Relaxed structures from a DFT study of CpH adsorbed on Al-terminated Al3Ti(110)

They can include metastable forms and reference structures, such as a clean host or a free molecule. Learned potentials proposed many of the starting structures, and made any amorphous part.

A slab (Al66C5H6Ti18), relaxed in rev-vdW-DF2 with the first 48 atoms held:
95
Lattice="10.842 0 0 -2.7105 12.9145 0 0 0 25" pbc="T T F"
Al 1.355 2.152 6
Al 4.066 2.152 6
Al 6.776 2.152 6
Al 9.487 2.152 6
Al -1.355 6.457 6
Al 1.355 6.457 6
Al 4.066 6.457 6
Al 6.776 6.457 6
Al -1.355 10.762 6
Al 1.355 10.762 6
Al 4.066 10.762 6
Al 6.776 10.762 6
Al 0 0 7.355
Ti 2.711 0 7.355
Al 5.421 0 7.355
Ti 8.132 0 7.355
Ti 0 4.305 7.355
Al 2.71 4.305 7.355
Ti 5.421 4.305 7.355
Al 8.132 4.305 7.355
Al 0 8.61 7.355
Ti 2.711 8.61 7.355
Al 5.421 8.61 7.355
Ti 8.131 8.61 7.355
Al 1.355 2.152 8.71
Al 4.066 2.152 8.71
Al 6.776 2.152 8.71
Al 9.487 2.152 8.71
Al -1.355 6.457 8.71
Al 1.355 6.457 8.71
Al 4.066 6.457 8.71
Al 6.776 6.457 8.71
Al -1.355 10.762 8.71
Al 1.355 10.762 8.71
Al 4.066 10.762 8.71
Al 6.776 10.762 8.71
Ti 0 0 10.066
Al 2.711 0 10.066
Ti 5.421 0 10.066
Al 8.132 0 10.066
Al 0 4.305 10.066
Ti 2.71 4.305 10.066
Al 5.421 4.305 10.066
Ti 8.132 4.305 10.066
Ti 0 8.61 10.066
Al 2.711 8.61 10.066
Ti 5.421 8.61 10.066
Al 8.131 8.61 10.066
Al 1.354 2.142 11.447
Al 4.066 2.141 11.447
Al 6.777 2.153 11.379
Al 9.486 2.153 11.379
Al -1.352 6.463 11.408
Al 1.357 6.454 11.405
Al 4.064 6.453 11.405
Al 6.773 6.462 11.409
Al -1.355 10.763 11.407
Al 1.354 10.762 11.405
Al 4.064 10.766 11.407
Al 6.776 10.767 11.407
Ti 8.131 0.006 12.774
Ti -0.013 4.305 12.757
Ti 5.431 4.302 12.759
Ti 2.71 8.606 12.787
Ti 8.13 8.617 12.788
Ti -0.001 12.911 12.774
Al 8.13 4.334 12.934
Al -0.002 0.019 12.955
Al 5.423 0.016 12.952
Al 2.71 4.222 12.979
Al 0 8.606 12.962
Al 5.42 8.602 12.972
Al 6.798 2.183 14.009
Al 9.462 2.184 14.008
Al -1.353 6.45 14.063
Al 1.354 6.43 14.053
Al 4.066 6.428 14.052
Al 6.771 6.447 14.065
Al -1.357 10.768 14.057
Al 1.358 10.764 14.056
Al 4.066 10.762 14.061
Al 6.773 10.766 14.059
Al 1.298 2.164 14.217
Al 4.119 2.154 14.215
H 2.674 0.029 16.101
C 1.528 1.921 16.369
C 3.893 1.874 16.365
C 2.693 0.978 16.651
H 0.524 1.64 16.706
H 4.888 1.55 16.69
C 2.045 3.237 16.674
C 3.432 3.209 16.672
H 1.436 4.134 16.791
H 4.076 4.081 16.787
H 2.692 0.745 17.74

A slab (Al66C5H6Ti18), relaxed in rev-vdW-DF2 with the first 48 atoms held:
95
Lattice="10.842 0 0 -2.7105 12.9145 0 0 0 25" pbc="T T F"
Al 1.355 2.152 6
Al 4.066 2.152 6
Al 6.776 2.152 6
Al 9.487 2.152 6
Al -1.355 6.457 6
Al 1.355 6.457 6
Al 4.066 6.457 6
Al 6.776 6.457 6
Al -1.355 10.762 6
Al 1.355 10.762 6
Al 4.066 10.762 6
Al 6.776 10.762 6
Al 0 0 7.355
Ti 2.711 0 7.355
Al 5.421 0 7.355
Ti 8.132 0 7.355
Ti 0 4.305 7.355
Al 2.71 4.305 7.355
Ti 5.421 4.305 7.355
Al 8.132 4.305 7.355
Al 0 8.61 7.355
Ti 2.711 8.61 7.355
Al 5.421 8.61 7.355
Ti 8.131 8.61 7.355
Al 1.355 2.152 8.71
Al 4.066 2.152 8.71
Al 6.776 2.152 8.71
Al 9.487 2.152 8.71
Al -1.355 6.457 8.71
Al 1.355 6.457 8.71
Al 4.066 6.457 8.71
Al 6.776 6.457 8.71
Al -1.355 10.762 8.71
Al 1.355 10.762 8.71
Al 4.066 10.762 8.71
Al 6.776 10.762 8.71
Ti 0 0 10.066
Al 2.711 0 10.066
Ti 5.421 0 10.066
Al 8.132 0 10.066
Al 0 4.305 10.066
Ti 2.71 4.305 10.066
Al 5.421 4.305 10.066
Ti 8.132 4.305 10.066
Ti 0 8.61 10.066
Al 2.711 8.61 10.066
Ti 5.421 8.61 10.066
Al 8.131 8.61 10.066
Al 1.354 2.142 11.447
Al 4.066 2.142 11.447
Al 6.777 2.153 11.379
Al 9.486 2.153 11.379
Al -1.352 6.463 11.408
Al 1.357 6.454 11.405
Al 4.064 6.454 11.405
Al 6.773 6.462 11.409
Al -1.354 10.763 11.407
Al 1.355 10.763 11.405
Al 4.064 10.766 11.406
Al 6.776 10.767 11.407
Ti 8.132 0.006 12.774
Ti -0.011 4.305 12.758
Ti 5.433 4.303 12.758
Ti 2.711 8.606 12.786
Ti 8.131 8.617 12.788
Ti 0 12.912 12.774
Al 8.131 4.334 12.933
Al -0.002 0.017 12.953
Al 5.423 0.019 12.954
Al 2.711 4.223 12.979
Al 0.001 8.607 12.962
Al 5.42 8.603 12.972
Al 6.8 2.184 14.009
Al 9.463 2.184 14.008
Al -1.352 6.45 14.063
Al 1.355 6.431 14.053
Al 4.068 6.429 14.052
Al 6.772 6.448 14.064
Al -1.356 10.768 14.057
Al 1.358 10.764 14.056
Al 4.066 10.762 14.061
Al 6.774 10.766 14.06
Al 1.3 2.16 14.214
Al 4.122 2.161 14.216
H 2.711 0.026 16.102
C 1.527 1.895 16.366
C 3.893 1.897 16.367
C 2.71 0.977 16.651
H 0.527 1.591 16.696
H 4.892 1.594 16.699
C 2.015 3.221 16.671
C 3.403 3.222 16.672
H 1.387 4.106 16.786
H 4.029 4.107 16.787
H 2.71 0.744 17.74

A slab (Al66C5H6Ti18), relaxed in rev-vdW-DF2 with the first 48 atoms held:
95
Lattice="10.842 0 0 -2.7105 12.9145 0 0 0 25" pbc="T T F"
Al 1.355 2.152 6
Al 4.066 2.152 6
Al 6.776 2.152 6
Al 9.487 2.152 6
Al -1.355 6.457 6
Al 1.355 6.457 6
Al 4.066 6.457 6
Al 6.776 6.457 6
Al -1.355 10.762 6
Al 1.355 10.762 6
Al 4.066 10.762 6
Al 6.776 10.762 6
Al 0 0 7.355
Ti 2.711 0 7.355
Al 5.421 0 7.355
Ti 8.132 0 7.355
Ti 0 4.305 7.355
Al 2.71 4.305 7.355
Ti 5.421 4.305 7.355
Al 8.132 4.305 7.355
Al 0 8.61 7.355
Ti 2.711 8.61 7.355
Al 5.421 8.61 7.355
Ti 8.131 8.61 7.355
Al 1.355 2.152 8.71
Al 4.066 2.152 8.71
Al 6.776 2.152 8.71
Al 9.487 2.152 8.71
Al -1.355 6.457 8.71
Al 1.355 6.457 8.71
Al 4.066 6.457 8.71
Al 6.776 6.457 8.71
Al -1.355 10.762 8.71
Al 1.355 10.762 8.71
Al 4.066 10.762 8.71
Al 6.776 10.762 8.71
Ti 0 0 10.066
Al 2.711 0 10.066
Ti 5.421 0 10.066
Al 8.132 0 10.066
Al 0 4.305 10.066
Ti 2.71 4.305 10.066
Al 5.421 4.305 10.066
Ti 8.132 4.305 10.066
Ti 0 8.61 10.066
Al 2.711 8.61 10.066
Ti 5.421 8.61 10.066
Al 8.131 8.61 10.066
Al 1.357 2.153 11.406
Al 4.065 2.153 11.407
Al 6.775 2.152 11.406
Al 9.487 2.152 11.407
Al 1.358 6.454 11.408
Al 4.066 6.462 11.406
Al 6.776 6.462 11.407
Al 9.484 6.454 11.408
Al -1.353 10.763 11.375
Al 1.352 10.763 11.374
Al 4.063 10.765 11.456
Al 6.779 10.765 11.457
Ti 8.131 0.017 12.742
Ti 2.71 0 12.77
Ti 0.001 4.302 12.786
Ti 5.42 4.312 12.786
Ti 2.696 8.606 12.756
Ti 8.145 8.605 12.755
Al 0 8.584 12.944
Al 2.711 4.31 12.969
Al 8.13 4.308 12.968
Al 5.421 8.679 12.962
Al 2.72 12.889 12.969
Al 8.121 12.889 12.97
Al -1.336 10.745 14.001
Al 1.333 10.745 14
Al 1.355 2.149 14.058
Al 6.779 2.142 14.057
Al 9.483 2.138 14.058
Al 4.066 2.154 14.059
Al 1.358 6.464 14.064
Al 4.064 6.489 14.056
Al 6.777 6.489 14.058
Al 9.484 6.463 14.063
Al 4.025 10.767 14.241
Al 6.815 10.769 14.241
H 5.424 8.889 16.122
C 4.234 10.763 16.392
C 6.604 10.769 16.393
C 5.421 9.841 16.677
C 4.728 12.089 16.733
C 6.104 12.092 16.733
H 3.25 10.456 16.764
H 7.59 10.466 16.765
H 6.807 0.053 16.868
H 9.442 0.059 16.869
H 5.422 9.592 17.761

A slab (Al66C5H6Ti18), relaxed in rev-vdW-DF2 with the first 48 atoms held:
95
Lattice="10.842 0 0 -2.7105 12.9145 0 0 0 25" pbc="T T F"
Al 1.355 2.152 6
Al 4.066 2.152 6
Al 6.776 2.152 6
Al 9.487 2.152 6
Al -1.355 6.457 6
Al 1.355 6.457 6
Al 4.066 6.457 6
Al 6.776 6.457 6
Al -1.355 10.762 6
Al 1.355 10.762 6
Al 4.066 10.762 6
Al 6.776 10.762 6
Al 0 0 7.355
Ti 2.711 0 7.355
Al 5.421 0 7.355
Ti 8.132 0 7.355
Ti 0 4.305 7.355
Al 2.71 4.305 7.355
Ti 5.421 4.305 7.355
Al 8.132 4.305 7.355
Al 0 8.61 7.355
Ti 2.711 8.61 7.355
Al 5.421 8.61 7.355
Ti 8.131 8.61 7.355
Al 1.355 2.152 8.71
Al 4.066 2.152 8.71
Al 6.776 2.152 8.71
Al 9.487 2.152 8.71
Al -1.355 6.457 8.71
Al 1.355 6.457 8.71
Al 4.066 6.457 8.71
Al 6.776 6.457 8.71
Al -1.355 10.762 8.71
Al 1.355 10.762 8.71
Al 4.066 10.762 8.71
Al 6.776 10.762 8.71
Ti 0 0 10.066
Al 2.711 0 10.066
Ti 5.421 0 10.066
Al 8.132 0 10.066
Al 0 4.305 10.066
Ti 2.71 4.305 10.066
Al 5.421 4.305 10.066
Ti 8.132 4.305 10.066
Ti 0 8.61 10.066
Al 2.711 8.61 10.066
Ti 5.421 8.61 10.066
Al 8.131 8.61 10.066
Al 1.354 2.152 11.406
Al 4.066 2.152 11.407
Al 6.778 2.153 11.406
Al 9.486 2.153 11.407
Al -1.355 6.462 11.406
Al 1.355 6.462 11.407
Al 4.063 6.453 11.408
Al 6.779 6.454 11.408
Al 4.068 10.763 11.375
Al 6.773 10.763 11.374
Al -1.358 10.765 11.456
Al 1.358 10.765 11.456
Ti 2.711 0.017 12.742
Ti 8.132 0 12.77
Ti -0.001 4.312 12.786
Ti 5.422 4.302 12.786
Ti 2.724 8.604 12.755
Ti 8.118 8.606 12.755
Al 5.421 8.583 12.944
Al 2.709 4.308 12.968
Al 8.132 4.309 12.969
Al 0 8.678 12.961
Al -2.7 12.889 12.969
Al 2.701 12.889 12.971
Al 4.086 10.745 14.001
Al 6.755 10.745 14
Al 1.359 2.141 14.057
Al 4.062 2.137 14.058
Al 6.776 2.149 14.058
Al 9.488 2.154 14.059
Al -1.357 6.489 14.056
Al 1.356 6.489 14.058
Al 4.064 6.463 14.063
Al 6.78 6.464 14.064
Al -1.395 10.767 14.241
Al 1.395 10.767 14.24
H -0.002 8.881 16.115
C -1.185 10.758 16.393
C 1.185 10.756 16.392
C -0.001 9.831 16.673
C -0.687 12.081 16.736
C 0.689 12.08 16.736
H 2.17 10.448 16.762
H -2.17 10.453 16.764
H 1.395 0.047 16.874
H 4.03 0.044 16.874
H -0.001 9.578 17.757
